Relaxed surfaces of Mo2ZnLi2O8 (R3)

Miller indices refer to the conventional cell with roughly a = 14.6 Å, c = 9.6 Å. A slab's termination, or an adsorbate's site, needn't be the most stable one. Unless it was free, the lattice is the bulk crystal's, which may come from another functional.

A (0001) slab with NH3 added as an adsorbate (H3Li18Mo18NO72Zn9), relaxed in r2SCAN with the first 39 atoms held:
121
Lattice="14.5552 0 0 7.2776 12.6052 0 0 0 25.2998" pbc="T T F"
O 14.673 2.591 6.103
O 9.458 11.21 6.102
O 19.541 11.413 6.102
O 16.742 4.211 7.276
O 9.838 8.609 7.276
O 17.098 12.386 7.273
Mo 15.751 2.684 7.403
Mo 9.004 10.228 7.402
Mo 18.916 12.299 7.401
O 2.251 1.306 7.477
O 12.298 1.3 7.475
O 7.05 1.428 7.541
O 9.785 5.383 7.541
O 5.006 5.786 7.54
O 7.283 9.997 7.477
Zn 8.886 1.228 7.894
Zn 3.909 4.301 7.89
Zn 9.05 7.076 7.897
O 4.829 0.05 8.828
Li 2.9 0.192 8.821
Li 12.939 2.417 8.82
O 9.567 2.745 8.76
O 4.876 2.943 8.751
O 12.095 4.157 8.826
O 7.395 6.921 8.767
O 4.907 8.398 8.828
Li 5.995 9.997 8.822
Mo 5.875 1.479 8.877
Mo 10.334 4.345 8.879
Mo 5.627 6.78 8.881
O 14.834 2.752 9.003
Li 13.247 5.607 9.049
Li 17.629 8.667 9.048
Li 12.789 10.932 9.048
O 9.518 10.989 9.003
O 19.317 11.474 9.003
O 16.923 6.905 9.251
O 12.073 7.102 9.251
O 14.669 11.204 9.251
O 6.763 1.485 10.367
O 9.895 5.109 10.373
O 5.176 6.011 10.368
O 16.937 4.336 10.489
O 14.506 5.862 10.475
O 9.833 8.377 10.479
O 16.78 9.631 10.476
O 12.373 9.717 10.463
O 16.888 12.496 10.495
Zn 15.919 2.667 10.614
Mo 16.273 5.974 10.562
Mo 11.584 8.133 10.555
Zn 8.908 10.103 10.622
Mo 15.799 11.104 10.565
Zn 18.844 12.462 10.609
O 2.492 1.113 10.725
O 12.352 1.612 10.719
O 6.989 9.894 10.723
O 14.614 2.772 12.042
O 19.403 11.287 12.049
O 12.14 12.565 12.045
Mo 3.112 0.171 12.142
Li 6.08 1.563 12.116
Mo 12.86 2.602 12.146
O 12.175 4.231 12.1
Li 10.192 4.486 12.119
Li 13.282 5.806 12.095
Li 5.546 6.557 12.126
O 16.662 6.771 12.138
O 12.074 7.397 12.133
O 19.374 8.431 12.087
Li 17.452 8.604 12.099
Mo 5.871 9.848 12.143
Li 12.928 10.816 12.058
O 14.915 11.039 12.143
O 9.647 11.168 12.054
O 9.81 2.571 12.283
O 4.668 2.884 12.313
O 7.425 7.069 12.279
O 7.364 1.877 13.648
O 9.621 0.069 13.729
O 2.7 0.902 13.661
Mo 9.142 1.778 13.673
O 12.466 1.844 13.663
Mo 4.207 3.836 13.686
O 2.46 4.165 13.677
O 5.086 5.393 13.686
O 9.362 5.438 13.682
Mo 8.46 6.98 13.662
O 9.62 8.324 13.665
O 6.736 9.86 13.654
Zn 16.106 5.841 13.832
Zn 11.526 8.353 13.81
O 12.34 10.096 13.803
O 14.182 5.708 13.861
O 17.123 9.447 13.862
Zn 15.98 11.004 13.852
Li 6.105 1.738 15.016
O 9.793 2.607 15.113
O 4.624 2.9 15.141
Li 10.126 4.48 15.093
Li 5.61 6.512 15.087
O 7.418 7.125 15.103
O 5.244 0.105 15.181
Li 11.742 2.552 15.218
Li 6.526 8.863 15.204
Li 3.579 1.151 15.348
Mo 13.119 5.788 15.349
O 16.764 6.911 15.273
O 12.166 7.291 15.269
O 14.729 10.858 15.299
Mo 12.952 10.995 15.274
O 11.986 4.405 15.42
O 4.795 8.188 15.416
Mo 17.588 8.488 15.351
O 14.079 5.778 16.742
O 17.132 9.324 16.748
O 12.245 10.366 16.691
H 9.1 12.54 16.876
N 2.764 0.281 17.028
H 10.619 12.071 17.225
H 2.731 0.824 17.883

A (0001) slab with NH3 added as an adsorbate (H3Li18Mo18NO72Zn9), relaxed in r2SCAN with the first 39 atoms held:
121
Lattice="14.5552 0 0 7.2776 12.6052 0 0 0 25.2998" pbc="T T F"
O 14.08 5.66 6.102
O 17.169 9.365 6.103
O 12.415 10.185 6.103
O 12.015 4.268 7.449
O 4.851 8.27 7.45
O 4.965 0.065 7.45
Mo 13.133 5.666 7.502
Mo 17.636 8.541 7.502
Mo 12.895 11.003 7.503
Li 3.542 1.29 7.636
Li 11.669 2.423 7.634
O 9.633 2.581 7.564
O 4.697 2.974 7.563
O 16.828 6.956 7.575
O 7.504 7.051 7.564
O 12.162 7.157 7.575
Li 6.622 8.894 7.635
O 14.672 11.099 7.575
Li 6.028 1.615 7.675
Li 10.142 4.414 7.674
Li 5.663 6.575 7.674
Mo 8.999 1.783 9.032
Mo 4.322 3.921 9.032
O 14.227 5.63 8.973
Zn 16.146 5.834 8.969
Mo 8.512 6.902 9.032
Zn 11.535 8.309 8.969
O 17.122 9.507 8.973
O 12.317 10.074 8.973
Zn 15.985 11.065 8.968
O 9.646 0.135 9.061
O 7.234 1.673 9.111
O 2.572 4.184 9.061
O 9.489 5.428 9.111
O 5.11 5.504 9.111
O 9.615 8.286 9.061
O 2.618 0.942 9.237
O 12.43 1.796 9.237
O 6.784 9.866 9.237
O 9.606 2.643 10.402
O 4.776 2.97 10.407
O 7.452 6.971 10.398
Mo 3.081 0.233 10.75
Li 6.087 1.579 10.699
Mo 12.838 2.593 10.725
O 12.124 4.209 10.714
Li 10.164 4.445 10.661
Li 13.2 5.776 10.656
O 16.651 6.766 10.677
O 12.057 7.442 10.708
Li 17.516 8.646 10.725
Li 12.952 10.897 10.681
O 14.935 11.062 10.674
O 4.834 0.027 10.766
Li 5.597 6.546 10.822
O 4.883 8.451 10.834
Mo 5.938 9.87 10.756
O 19.472 11.312 10.847
O 14.598 2.78 10.851
O 9.641 11.224 10.886
O 2.498 1.233 12.147
O 12.283 1.638 12.154
O 14.385 5.781 12.189
Mo 16.122 6.052 12.243
O 7.068 9.932 12.164
Mo 15.843 11.112 12.244
Mo 11.699 8.234 12.287
O 16.883 9.681 12.298
O 12.4 9.847 12.268
Zn 18.848 12.444 12.295
O 16.888 12.535 12.328
O 6.778 1.563 12.446
Zn 15.818 2.711 12.357
O 9.741 4.96 12.383
Zn 8.961 10.193 12.384
O 16.885 4.444 12.607
O 5.134 5.997 12.616
O 9.931 8.397 12.606
O 16.455 7.168 13.5
O 7.412 7.311 13.608
O 12.382 7.306 13.565
O 14.72 11.125 13.566
Li 13.252 5.604 13.756
Li 17.687 8.665 13.772
Li 12.826 11.032 13.752
Mo 5.836 1.595 13.905
O 14.67 2.849 13.904
O 4.758 2.99 13.932
O 9.7 11.081 13.914
O 19.243 11.457 13.914
O 4.842 0.131 13.958
Li 2.936 0.295 13.958
Li 12.788 2.506 14
O 11.997 4.273 13.973
Mo 10.235 4.49 13.975
Mo 5.752 6.862 14.013
Li 6.003 10.059 14.117
O 4.95 8.449 14.179
Zn 3.507 4.343 14.319
Zn 9.128 7.523 14.377
O 9.48 2.974 14.499
O 9.781 5.844 15.029
O 4.036 6.052 14.959
Zn 8.782 1.353 15.141
O 1.884 1.043 15.279
O 6.943 1.6 15.305
O 12.291 1.328 15.352
O 7.267 10.567 15.387
Mo 15.586 2.55 15.505
N 6.513 5.87 15.545
Mo 18.861 12.35 15.492
O 16.761 3.898 15.648
Mo 9.003 10.515 15.555
O 17.051 12.508 15.623
H 7.501 5.805 15.745
O 9.54 8.8 15.671
H 3.854 6.216 15.886
H 5.964 5.321 16.187
O 19.422 11.506 16.842
O 14.565 2.532 16.854
O 9.582 11.339 16.914

A (0001) slab with NH3 added as an adsorbate (H3Li18Mo18NO72Zn9), relaxed in r2SCAN with the first 39 atoms held:
121
Lattice="14.5552 0 0 7.2776 12.6052 0 0 0 25.2998" pbc="T T F"
O 14.08 5.66 6.102
O 17.169 9.365 6.103
O 12.415 10.185 6.103
O 12.015 4.268 7.449
O 4.851 8.27 7.45
O 4.965 0.065 7.45
Mo 13.133 5.666 7.502
Mo 17.636 8.541 7.502
Mo 12.895 11.003 7.503
Li 3.542 1.29 7.636
Li 11.669 2.423 7.634
O 9.633 2.581 7.564
O 4.697 2.974 7.563
O 16.828 6.956 7.575
O 7.504 7.051 7.564
O 12.162 7.157 7.575
Li 6.622 8.894 7.635
O 14.672 11.099 7.575
Li 6.028 1.615 7.675
Li 10.142 4.414 7.674
Li 5.663 6.575 7.674
Mo 8.999 1.783 9.032
Mo 4.322 3.921 9.032
O 14.227 5.63 8.973
Zn 16.146 5.834 8.969
Mo 8.512 6.902 9.032
Zn 11.535 8.309 8.969
O 17.122 9.507 8.973
O 12.317 10.074 8.973
Zn 15.985 11.065 8.968
O 9.646 0.135 9.061
O 7.234 1.673 9.111
O 2.572 4.184 9.061
O 9.489 5.428 9.111
O 5.11 5.504 9.111
O 9.615 8.286 9.061
O 2.618 0.942 9.237
O 12.43 1.796 9.237
O 6.784 9.866 9.237
O 9.606 2.663 10.395
O 4.785 2.964 10.398
O 7.449 6.99 10.397
Li 5.568 6.634 10.628
Li 6.053 1.528 10.693
Mo 12.867 2.538 10.745
Li 10.216 4.469 10.671
Li 13.259 5.775 10.701
O 16.758 6.726 10.671
O 11.987 7.366 10.685
O 19.384 8.479 10.74
Li 17.475 8.638 10.714
Mo 5.92 9.862 10.741
Li 12.896 10.841 10.742
O 14.877 11.08 10.651
Mo 3.032 0.205 10.754
O 12.198 4.17 10.788
O 12.055 12.589 10.782
O 14.629 2.688 10.873
O 9.577 11.198 10.887
O 19.498 11.331 10.866
O 2.462 1.207 12.155
O 12.299 1.57 12.167
O 14.577 5.738 12.196
O 7.026 9.804 12.177
Mo 15.774 11.122 12.225
Mo 16.318 5.995 12.257
O 5.022 6.097 12.317
Mo 11.648 8.087 12.308
O 12.384 9.681 12.296
O 16.807 9.68 12.253
Zn 18.785 12.405 12.316
O 16.837 12.536 12.329
O 6.724 1.347 12.439
Zn 15.872 2.75 12.369
O 9.93 5.196 12.36
Zn 8.94 10.099 12.353
O 17.055 4.38 12.607
O 9.878 8.337 12.706
O 12.385 7.084 13.491
O 16.71 7.078 13.539
O 14.678 11.093 13.562
Li 13.5 5.046 13.663
Mo 5.537 6.759 13.844
Li 17.593 8.786 13.757
Mo 5.806 1.355 13.915
O 14.642 3.176 13.865
Mo 10.262 4.569 13.949
O 7.302 6.893 13.943
O 9.399 11.14 13.914
O 19.109 11.349 13.918
Li 2.851 0.291 14.014
Li 12.844 2.376 13.974
O 4.754 2.779 13.971
O 11.957 4.068 14.034
O 4.836 8.377 14.022
Li 5.893 9.967 13.981
Li 12.781 10.743 13.989
O 12.044 12.535 13.983
O 9.218 3.175 14.318
Zn 3.706 4.245 14.502
Zn 9.034 7.457 14.46
Zn 8.79 1.51 15.059
O 4.87 5.661 15.064
O 9.963 5.893 15.082
O 1.89 1.361 15.225
O 12.814 1.074 15.302
O 6.947 1.342 15.289
O 7.02 10.442 15.37
Mo 15.571 2.849 15.473
Mo 8.755 10.506 15.525
Mo 19.009 12.324 15.497
O 10.026 0.302 15.62
O 16.745 4.204 15.604
O 9.425 8.832 15.681
H 13.101 8.83 15.737
N 12.447 9.602 15.653
H 11.523 9.189 15.783
H 12.595 10.179 16.477
O 14.581 2.854 16.843
O 9.277 11.446 16.834
O 19.341 11.407 16.876

A (0001) slab with NH3 added as an adsorbate (H3Li18Mo18NO72Zn9), relaxed in r2SCAN with the first 39 atoms held:
121
Lattice="14.5552 0 0 7.2776 12.6052 0 0 0 25.2998" pbc="T T F"
O 14.08 5.66 6.102
O 17.169 9.365 6.103
O 12.415 10.185 6.103
O 12.015 4.268 7.449
O 4.851 8.27 7.45
O 4.965 0.065 7.45
Mo 13.133 5.666 7.502
Mo 17.636 8.541 7.502
Mo 12.895 11.003 7.503
Li 3.542 1.29 7.636
Li 11.669 2.423 7.634
O 9.633 2.581 7.564
O 4.697 2.974 7.563
O 16.828 6.956 7.575
O 7.504 7.051 7.564
O 12.162 7.157 7.575
Li 6.622 8.894 7.635
O 14.672 11.099 7.575
Li 6.028 1.615 7.675
Li 10.142 4.414 7.674
Li 5.663 6.575 7.674
Mo 8.999 1.783 9.032
Mo 4.322 3.921 9.032
O 14.227 5.63 8.973
Zn 16.146 5.834 8.969
Mo 8.512 6.902 9.032
Zn 11.535 8.309 8.969
O 17.122 9.507 8.973
O 12.317 10.074 8.973
Zn 15.985 11.065 8.968
O 9.646 0.135 9.061
O 7.234 1.673 9.111
O 2.572 4.184 9.061
O 9.489 5.428 9.111
O 5.11 5.504 9.111
O 9.615 8.286 9.061
O 2.618 0.942 9.237
O 12.43 1.796 9.237
O 6.784 9.866 9.237
O 9.603 2.66 10.397
O 4.781 2.956 10.394
O 7.454 6.985 10.4
O 16.66 6.817 10.64
Mo 3.089 0.187 10.731
Li 6.069 1.561 10.681
Mo 12.872 2.582 10.719
O 12.188 4.209 10.722
Li 10.215 4.464 10.661
Li 13.268 5.795 10.719
Li 5.584 6.585 10.719
O 12.014 7.445 10.73
Li 17.477 8.629 10.714
Mo 5.92 9.858 10.744
Li 12.946 10.854 10.689
O 14.933 11.071 10.68
O 12.12 12.591 10.747
O 14.632 2.715 10.802
O 19.402 8.459 10.776
O 9.638 11.179 10.876
O 19.479 11.316 10.86
O 2.535 1.158 12.149
O 12.327 1.643 12.169
Zn 15.938 2.711 12.233
O 16.931 4.375 12.229
Mo 16.251 6 12.203
O 7.031 9.856 12.175
O 14.485 5.846 12.266
Mo 11.634 8.214 12.313
O 16.835 9.659 12.315
O 12.342 9.828 12.297
Mo 15.834 11.116 12.25
O 16.908 12.519 12.348
Zn 18.871 12.462 12.299
O 6.77 1.537 12.427
O 9.981 5.135 12.382
Zn 8.924 10.17 12.372
O 5.194 6.064 12.484
O 9.87 8.393 12.662
O 16.817 6.947 13.537
O 12.331 7.285 13.584
O 14.708 11.148 13.569
Li 12.827 11.026 13.735
Li 13.348 5.668 13.778
Li 17.611 8.643 13.756
Mo 5.861 1.572 13.906
O 14.871 2.791 13.858
Mo 10.404 4.508 13.944
O 9.469 11.175 13.937
O 19.312 11.498 13.929
O 4.842 0.121 14.002
Li 2.921 0.339 14.034
Li 12.968 2.491 14.006
O 4.832 2.995 13.999
O 12.159 4.25 13.995
Mo 5.655 6.812 13.978
O 7.409 7.066 14.009
O 4.868 8.402 14.081
Li 5.953 9.991 14.066
O 9.564 2.976 14.278
Zn 9.172 7.43 14.556
Zn 8.858 1.4 14.992
O 9.952 5.766 15.103
O 7.006 1.595 15.295
O 5.154 5.776 15.334
O 12.372 1.364 15.372
Mo 15.83 2.825 15.44
O 7.219 10.17 15.419
O 2.38 1.465 15.455
Zn 4.177 4.152 15.457
O 16.832 4.318 15.502
Mo 8.936 10.422 15.547
Mo 18.916 12.399 15.495
O 17.106 12.578 15.603
O 9.769 8.823 15.655
O 14.784 2.801 16.775
O 19.474 11.554 16.85
O 9.358 11.397 16.869
H 4.037 2.143 17.005
H 5.616 2.582 16.966
N 4.668 2.943 17.042
H 4.57 3.371 17.956
